Relaxed structures from a DFT study of the Mo-terminated A15 Mo3Al(001) / 8.2 F atoms per nm² / AlMo2-terminated A15 Mo3Al(001) junction

They can include metastable forms and reference structures, such as a clean host or a free molecule. Learned potentials proposed many of the starting structures, and made any amorphous part.

One of the parted halves (Al13F2Mo41), relaxed in r2SCAN with the first 21 atoms held:
56
Lattice="6.9949 0 0 -3.4975 10.4924 0 0 0 36" pbc="T T F"
Al 0 0 6.5
Mo 4.372 0.874 6.5
Mo -0.874 2.623 6.5
Al 3.497 3.497 6.5
Mo 0.874 4.372 6.5
Mo 2.623 6.121 6.5
Al 0 6.995 6.5
Mo -2.623 7.869 6.5
Mo -0.874 9.618 6.5
Mo 1.749 1.749 7.737
Mo -1.749 5.246 7.737
Mo 1.749 8.744 7.737
Al 3.497 0 8.973
Mo 6.121 0.874 8.973
Mo 4.372 2.623 8.973
Al 0 3.497 8.973
Mo 2.623 4.372 8.973
Mo 0.874 6.121 8.973
Al 3.497 6.995 8.973
Mo -0.874 7.869 8.973
Mo -2.623 9.618 8.973
Mo 1.759 1.754 10.187
Mo 5.24 5.238 10.199
Mo 1.744 8.741 10.167
Al 6.985 0.008 11.41
Mo 4.375 0.891 11.43
Mo 2.621 6.106 11.431
Al 0.006 6.984 11.41
Mo -2.623 7.867 11.418
Mo -0.873 9.62 11.397
Mo -0.864 2.641 11.479
Al 3.502 3.499 11.458
Mo 0.869 4.355 11.481
Mo 1.702 1.752 12.724
Mo -1.714 5.258 12.744
Mo 1.753 8.729 12.693
Al 3.477 7 13.832
Mo -0.885 7.896 13.829
Mo -2.63 9.605 13.842
Al -0.002 10.459 13.8
Mo 6.09 0.879 13.908
Mo 4.324 2.593 13.933
Mo 2.636 4.361 13.916
Mo 0.874 6.099 13.905
Al -0.025 3.495 14.111
Mo 1.848 1.619 15.14
Mo 5.172 5.465 15.243
Mo 1.723 8.733 15.212
Mo 4.492 0.823 16.119
Mo -2.634 8.076 16.113
Al 2.577 6.011 16.156
Mo -0.763 9.61 16.209
Mo -0.082 6.843 16.277
Mo 0.149 0.067 16.367
F 1.34 5.808 17.46
F 5.819 0.98 17.708

One of the parted halves (Al12F4Mo34), relaxed in r2SCAN with the first 15 atoms held:
50
Lattice="6.9949 0 0 -3.4975 10.4924 0 0 0 36" pbc="T T F"
Mo 3.575 3 24.569
Mo 0.078 6.498 24.569
Mo 3.575 9.995 24.569
Mo 2.701 0.377 25.806
Al 5.324 1.252 25.806
Mo 0.952 2.126 25.806
Mo -0.797 3.875 25.806
Al 1.827 4.749 25.806
Mo 4.45 5.624 25.806
Mo 2.701 7.372 25.806
Al -1.671 8.247 25.806
Mo 0.952 9.121 25.806
Mo 3.575 3 27.042
Mo 0.078 6.498 27.042
Mo 3.575 9.995 27.042
F 3.025 7.447 16.969
F -1.62 5.975 17.135
F -0.669 3.403 17.34
F 3.781 4.033 17.782
Al 5.359 4.646 18.257
Mo 1.861 8.283 18.393
Al 1.842 1.138 18.451
Al -0.697 2.095 18.648
Mo 4.435 7.39 18.572
Mo -0.917 9.059 18.631
Mo 4.377 0.198 18.681
Mo 3.479 9.956 19.538
Mo 3.634 2.82 19.595
Mo 0.065 6.673 19.676
Al 1.852 4.746 20.719
Mo -0.81 3.899 20.82
Mo 2.691 0.37 20.949
Mo 0.971 2.144 20.872
Mo 4.497 5.646 20.857
Mo 2.701 7.365 20.855
Al 5.332 1.253 20.953
Al -1.712 8.271 20.984
Mo 0.937 9.147 20.977
Mo 3.562 2.995 22.037
Mo 0.113 6.501 22.047
Mo 3.551 10.007 22.069
Mo 0.965 3.883 23.329
Al 5.329 4.742 23.334
Mo 2.693 5.602 23.336
Mo 4.446 0.379 23.386
Al 1.82 1.258 23.377
Mo 6.204 2.135 23.363
Mo 4.453 7.35 23.373
Al 1.844 8.234 23.384
Mo -0.796 9.115 23.402

One of the parted halves (Al13F3Mo41), relaxed in r2SCAN with the first 21 atoms held:
57
Lattice="6.9949 0 0 -3.4975 10.4924 0 0 0 36" pbc="T T F"
Al 0 0 6.5
Mo 4.372 0.874 6.5
Mo -0.874 2.623 6.5
Al 3.497 3.497 6.5
Mo 0.874 4.372 6.5
Mo 2.623 6.121 6.5
Al 0 6.995 6.5
Mo -2.623 7.869 6.5
Mo -0.874 9.618 6.5
Mo 1.749 1.749 7.737
Mo -1.749 5.246 7.737
Mo 1.749 8.744 7.737
Al 3.497 0 8.973
Mo 6.121 0.874 8.973
Mo 4.372 2.623 8.973
Al 0 3.497 8.973
Mo 2.623 4.372 8.973
Mo 0.874 6.121 8.973
Al 3.497 6.995 8.973
Mo -0.874 7.869 8.973
Mo -2.623 9.618 8.973
Mo 1.76 1.753 10.186
Mo 5.239 5.239 10.18
Mo 1.743 8.743 10.165
Al 6.989 0.006 11.409
Mo 4.376 0.893 11.431
Mo 2.624 6.109 11.442
Al 0.007 6.988 11.406
Mo 4.366 7.862 11.428
Mo -0.877 9.616 11.402
Mo -0.862 2.639 11.469
Al 3.5 3.5 11.462
Mo 0.872 4.356 11.474
Mo 1.704 1.756 12.722
Mo -1.709 5.262 12.722
Mo 1.757 8.733 12.695
Mo -0.902 7.891 13.836
Al -0.015 10.459 13.793
Mo 6.095 0.88 13.899
Mo 4.342 2.596 13.94
Mo 2.648 4.363 13.948
Mo 0.879 6.105 13.896
Al 3.475 6.999 13.89
Mo -2.641 9.605 13.852
Al -0.004 3.491 14.096
Mo 1.871 1.619 15.143
Mo 5.2 5.376 15.134
Mo 1.693 8.754 15.179
Mo 4.531 0.826 16.087
Al 2.485 5.837 16.217
Mo -0.136 6.811 16.237
Mo -2.653 8.066 16.202
Mo -0.781 9.588 16.201
Mo 0.189 0.048 16.373
F 1.15 5.641 17.407
F 3.508 6.557 17.507
F 5.84 1.011 17.676

One of the parted halves (Al12F3Mo34), relaxed in r2SCAN with the first 15 atoms held:
49
Lattice="6.9949 0 0 -3.4975 10.4924 0 0 0 36" pbc="T T F"
Mo 3.575 3 24.569
Mo 0.078 6.498 24.569
Mo 3.575 9.995 24.569
Mo 2.701 0.377 25.806
Al 5.324 1.252 25.806
Mo 0.952 2.126 25.806
Mo -0.797 3.875 25.806
Al 1.827 4.749 25.806
Mo 4.45 5.624 25.806
Mo 2.701 7.372 25.806
Al -1.671 8.247 25.806
Mo 0.952 9.121 25.806
Mo 3.575 3 27.042
Mo 0.078 6.498 27.042
Mo 3.575 9.995 27.042
F 2.975 7.577 16.954
F 4.804 5.675 17.123
F -0.597 3.505 17.369
Al -1.454 4.748 18.394
Mo 1.786 8.34 18.386
Al 1.873 1.218 18.471
Mo 4.399 7.364 18.546
Al 6.258 2.127 18.631
Mo -0.974 9.057 18.601
Mo 4.371 0.205 18.663
Mo 3.502 9.974 19.542
Mo 3.703 2.901 19.662
Mo 0.06 6.7 19.664
Al 1.851 4.762 20.688
Mo 4.48 5.63 20.834
Mo 2.686 0.37 20.938
Mo 0.962 2.145 20.888
Mo -0.793 3.884 20.879
Mo 2.709 7.381 20.86
Al 5.337 1.245 20.951
Al -1.712 8.265 20.972
Mo 0.941 9.157 20.97
Mo 3.56 3.002 22.041
Mo 0.109 6.499 22.05
Mo 3.558 10.008 22.064
Mo 0.962 3.889 23.33
Al 5.322 4.753 23.342
Mo 2.691 5.604 23.328
Mo 4.444 0.379 23.385
Al 1.818 1.258 23.378
Mo 6.2 2.139 23.368
Mo 4.448 7.357 23.371
Al 1.839 8.237 23.382
Mo -0.8 9.116 23.396

One of the parted halves (Al13FMo41), relaxed in r2SCAN with the first 21 atoms held:
55
Lattice="6.9949 0 0 -3.4975 10.4924 0 0 0 36" pbc="T T F"
Al 0 0 6.5
Mo 4.372 0.874 6.5
Mo -0.874 2.623 6.5
Al 3.497 3.497 6.5
Mo 0.874 4.372 6.5
Mo 2.623 6.121 6.5
Al 0 6.995 6.5
Mo -2.623 7.869 6.5
Mo -0.874 9.618 6.5
Mo 1.749 1.749 7.737
Mo -1.749 5.246 7.737
Mo 1.749 8.744 7.737
Al 3.497 0 8.973
Mo 6.121 0.874 8.973
Mo 4.372 2.623 8.973
Al 0 3.497 8.973
Mo 2.623 4.372 8.973
Mo 0.874 6.121 8.973
Al 3.497 6.995 8.973
Mo -0.874 7.869 8.973
Mo -2.623 9.618 8.973
Mo 1.759 1.757 10.189
Mo 5.242 5.24 10.191
Mo 1.748 8.747 10.166
Al 6.99 0.008 11.413
Mo 4.377 0.893 11.433
Mo 2.621 6.105 11.429
Al 0.005 6.985 11.415
Mo -2.623 7.869 11.42
Mo -0.873 9.621 11.397
Mo -0.86 2.641 11.472
Al 3.502 3.5 11.462
Mo 0.868 4.357 11.485
Mo 1.705 1.749 12.721
Mo -1.725 5.259 12.745
Mo 1.748 8.732 12.667
Al 3.478 7.013 13.825
Mo -2.626 9.602 13.85
Al -0.001 10.458 13.8
Mo 6.092 0.875 13.905
Mo 4.338 2.607 13.945
Mo 2.639 4.347 13.933
Mo 0.87 6.088 13.916
Mo -0.88 7.885 13.852
Al -0.025 3.489 14.116
Mo 1.852 1.592 15.147
Mo 5.132 5.421 15.172
Mo 1.744 8.761 15.207
Mo 4.536 0.83 16.103
Al 2.594 6.032 16.116
Mo -2.688 8.107 16.147
Mo 0.064 7.059 16.22
Mo -0.784 9.608 16.221
Mo 0.163 0.11 16.392
F 5.823 1.056 17.711

One of the parted halves (Al12F5Mo34), relaxed in r2SCAN with the first 15 atoms held:
51
Lattice="6.9949 0 0 -3.4975 10.4924 0 0 0 36" pbc="T T F"
Mo 3.575 3 24.569
Mo 0.078 6.498 24.569
Mo 3.575 9.995 24.569
Mo 2.701 0.377 25.806
Al 5.324 1.252 25.806
Mo 0.952 2.126 25.806
Mo -0.797 3.875 25.806
Al 1.827 4.749 25.806
Mo 4.45 5.624 25.806
Mo 2.701 7.372 25.806
Al -1.671 8.247 25.806
Mo 0.952 9.121 25.806
Mo 3.575 3 27.042
Mo 0.078 6.498 27.042
Mo 3.575 9.995 27.042
F 3.051 7.453 16.937
F 0.483 9.241 16.983
F -1.591 5.99 17.173
F -0.64 3.43 17.347
F 3.786 4.054 17.803
Al 5.376 4.642 18.28
Mo 1.918 8.358 18.378
Al 1.822 1.139 18.459
Mo 4.379 7.353 18.576
Mo -0.956 9.028 18.568
Mo 4.38 0.308 18.671
Al -0.67 2.116 18.66
Mo 3.475 9.958 19.544
Mo 3.689 2.75 19.563
Mo 0.063 6.67 19.698
Al 1.857 4.75 20.735
Mo -0.791 3.906 20.831
Mo 2.691 0.36 20.924
Mo 0.981 2.15 20.882
Mo 4.499 5.641 20.868
Mo 2.701 7.358 20.858
Mo 0.938 9.144 20.946
Al 5.355 1.252 20.971
Al -1.718 8.272 20.97
Mo 3.567 2.99 22.026
Mo 0.11 6.505 22.048
Mo 3.549 10.005 22.074
Mo 0.964 3.886 23.334
Al 5.326 4.741 23.339
Mo 2.694 5.604 23.34
Mo 4.442 0.38 23.381
Al 1.823 1.257 23.375
Mo 6.209 2.138 23.37
Mo 4.452 7.351 23.373
Al 1.84 8.238 23.379
Mo -0.797 9.115 23.394
